Relaxed structures: Fm-3m Cu(111) on I41/amd Mo2N(100)

6 cells of Cu(111) on 1 of Mo2N(100), with [1-21] along [010]; the film is strained by +4.5% and −2.7% in the plane and −0.3% along its normal. The learned potential PET-MAD placed the film on the substrate, for up to three pairs of terminations. DFT then relaxed up to 6 Å on each side of the interface, with the rest of the substrate held and the rest of the film rigid, and the same atoms of each slab alone.

The interface (Cu36Mo24N12), relaxed in r2SCAN+rVV10:
72
Lattice="4.2552 0 0 0 7.9133 0 0 0 38.4" pbc="T T F"
N 2.127 0.152 7.602
N 4.254 5.768 7.601
Mo 2.128 5.973 7.893
Mo 4.254 7.864 7.896
Mo 2.127 2.135 8.001
Mo 0.002 3.792 8
Mo 4.251 6.005 9.854
Mo 2.131 7.835 9.851
Mo 0.001 1.75 9.993
N 2.127 2.045 9.987
N 0 3.882 9.985
Mo 2.13 4.178 9.989
N 4.249 5.954 12.002
N 2.126 7.891 12.001
Mo 0.003 0.13 12.094
Mo 2.127 2.078 12.089
Mo 0.001 3.855 12.09
Mo 2.127 5.805 12.094
Mo 0 1.881 14.19
N 2.128 1.98 14.176
N 4.255 3.952 14.176
Mo 2.128 4.051 14.19
Mo 0 6.017 14.161
Mo 2.128 7.829 14.16
Mo 4.253 0.143 16.316
Mo 2.126 5.788 16.317
N 0 5.96 16.329
N 2.127 7.886 16.329
Mo 2.125 2.062 16.356
Mo 4.252 3.87 16.356
N 2.126 1.949 18.413
Mo 4.254 1.855 18.392
N 4.253 3.982 18.414
Mo 2.126 4.076 18.392
Mo 0 6.087 18.42
Mo 2.128 7.758 18.42
Cu 2.106 6.149 20.442
Cu 4.234 7.688 20.442
Cu 2.113 1.059 20.768
Cu 4.24 4.858 20.761
Cu 4.245 2.317 20.964
Cu 2.117 3.602 20.963
Cu 3.605 6.284 22.672
Cu 1.478 7.549 22.676
Cu 3.617 0.923 22.814
Cu 1.488 4.997 22.811
Cu 1.516 2.27 22.907
Cu 3.643 3.651 22.905
Cu 0.889 0.946 24.846
Cu 3.016 4.975 24.845
Cu 0.869 6.277 24.814
Cu 2.997 7.555 24.814
Cu 3.044 2.284 24.869
Cu 0.916 3.637 24.869
Cu 2.408 0.982 26.882
Cu 0.28 2.301 26.882
Cu 2.408 3.62 26.882
Cu 0.28 4.939 26.882
Cu 2.408 6.257 26.882
Cu 0.28 7.576 26.882
Cu 3.929 0.984 28.904
Cu 1.801 2.303 28.904
Cu 3.929 3.621 28.904
Cu 1.801 4.94 28.904
Cu 3.929 6.259 28.904
Cu 1.801 7.578 28.904
Cu 1.188 0.982 30.915
Cu 3.316 2.301 30.915
Cu 1.188 3.62 30.915
Cu 3.316 4.939 30.915
Cu 1.188 6.258 30.915
Cu 3.316 7.577 30.915

The strained slab of Fm-3m Cu(111) alone (Cu36), relaxed in r2SCAN+rVV10:
36
Lattice="4.2552 0 0 0 7.9133 0 0 0 24" pbc="T T F"
Cu 2.059 0.984 6.921
Cu 4.187 2.303 6.921
Cu 2.059 3.622 6.921
Cu 4.187 4.941 6.921
Cu 2.059 6.26 6.921
Cu 4.187 7.579 6.921
Cu 3.581 0.984 8.939
Cu 1.453 2.303 8.939
Cu 3.581 3.622 8.939
Cu 1.453 4.941 8.939
Cu 3.581 6.26 8.939
Cu 1.453 7.579 8.939
Cu 0.867 0.984 10.975
Cu 2.995 2.303 10.975
Cu 0.867 3.622 10.975
Cu 2.995 4.941 10.975
Cu 0.867 6.26 10.975
Cu 2.995 7.579 10.975
Cu 2.357 0.984 13.008
Cu 0.229 2.303 13.008
Cu 2.357 3.622 13.008
Cu 0.229 4.941 13.008
Cu 2.357 6.26 13.008
Cu 0.229 7.579 13.008
Cu 3.878 0.986 15.03
Cu 1.75 2.305 15.03
Cu 3.878 3.624 15.03
Cu 1.75 4.942 15.03
Cu 3.878 6.261 15.03
Cu 1.75 7.58 15.03
Cu 1.137 0.984 17.041
Cu 3.264 2.303 17.041
Cu 1.137 3.622 17.041
Cu 3.264 4.941 17.041
Cu 1.137 6.26 17.041
Cu 3.264 7.579 17.041
